Relaxed structures: P63mc CdSe(10-10) on C2/c SrSiO3(10-1)

3 cells of CdSe(10-10) on 1 of SrSiO3(10-1), with [0001] along [010]; the film is strained by +1.0% and +0.8% in the plane and −0.9% along its normal. The learned potential PET-MAD placed the film on the substrate, for up to three pairs of terminations. DFT then relaxed up to 6 Å on each side of the interface, with the rest of the substrate held and the rest of the film rigid, and the same atoms of each slab alone.

The strained slab of P63mc CdSe(10-10) alone (36 Cd and 36 Se atoms), relaxed in r2SCAN+rVV10:
72
Lattice="7.1194 0 0 0 13.0894 0 0 0 33.6" pbc="T T F"
Se 0.514 7.249 6.748
Se 0.514 11.613 6.749
Se 0.514 2.886 6.75
Cd 2.907 2.887 7.558
Cd 2.907 7.249 7.557
Cd 2.908 11.612 7.556
Se 4.234 0.704 8.142
Cd 6.972 0.705 8.061
Se 4.232 5.068 8.142
Cd 6.97 5.068 8.061
Se 4.235 9.432 8.141
Cd 6.972 9.431 8.06
Se 0.715 0.703 10.607
Se 0.714 5.067 10.607
Se 0.715 9.43 10.606
Cd 3.377 0.706 10.665
Cd 3.376 5.068 10.666
Cd 3.378 9.432 10.665
Se 4.309 2.888 11.832
Cd 6.974 2.884 11.842
Cd 6.974 7.247 11.842
Se 4.309 7.252 11.832
Se 4.309 11.615 11.832
Cd 6.974 11.61 11.842
Se 0.751 2.884 14.335
Cd 3.415 2.888 14.325
Se 0.751 7.247 14.335
Cd 3.415 7.252 14.325
Se 0.751 11.611 14.335
Cd 3.415 11.615 14.325
Se 4.309 0.707 15.547
Se 4.309 5.07 15.547
Se 4.309 9.433 15.547
Cd 6.974 0.702 15.557
Cd 6.974 5.065 15.557
Cd 6.974 9.428 15.557
Cd 3.415 0.707 18.041
Cd 3.415 5.07 18.041
Cd 3.415 9.433 18.041
Se 0.751 0.703 18.05
Se 0.751 5.066 18.05
Se 0.751 9.429 18.05
Se 4.309 2.888 19.263
Cd 6.974 2.884 19.273
Cd 6.974 7.247 19.273
Se 4.309 7.252 19.263
Se 4.309 11.615 19.263
Cd 6.974 11.61 19.273
Se 0.751 2.884 21.766
Cd 3.415 2.888 21.756
Se 0.751 7.247 21.766
Cd 3.415 7.252 21.756
Se 0.751 11.611 21.766
Cd 3.415 11.615 21.756
Cd 6.939 0.701 22.933
Cd 6.939 5.064 22.933
Cd 6.939 9.428 22.933
Se 4.277 0.707 22.992
Se 4.277 5.07 22.992
Se 4.277 9.433 22.992
Se 0.674 0.703 25.458
Cd 3.411 0.704 25.535
Se 0.674 5.066 25.458
Cd 3.411 5.067 25.535
Se 0.674 9.429 25.458
Cd 3.411 9.43 25.535
Cd 6.463 2.884 26.045
Cd 6.463 7.247 26.045
Cd 6.463 11.61 26.045
Se 4.067 2.885 26.852
Se 4.067 7.249 26.852
Se 4.067 11.612 26.852
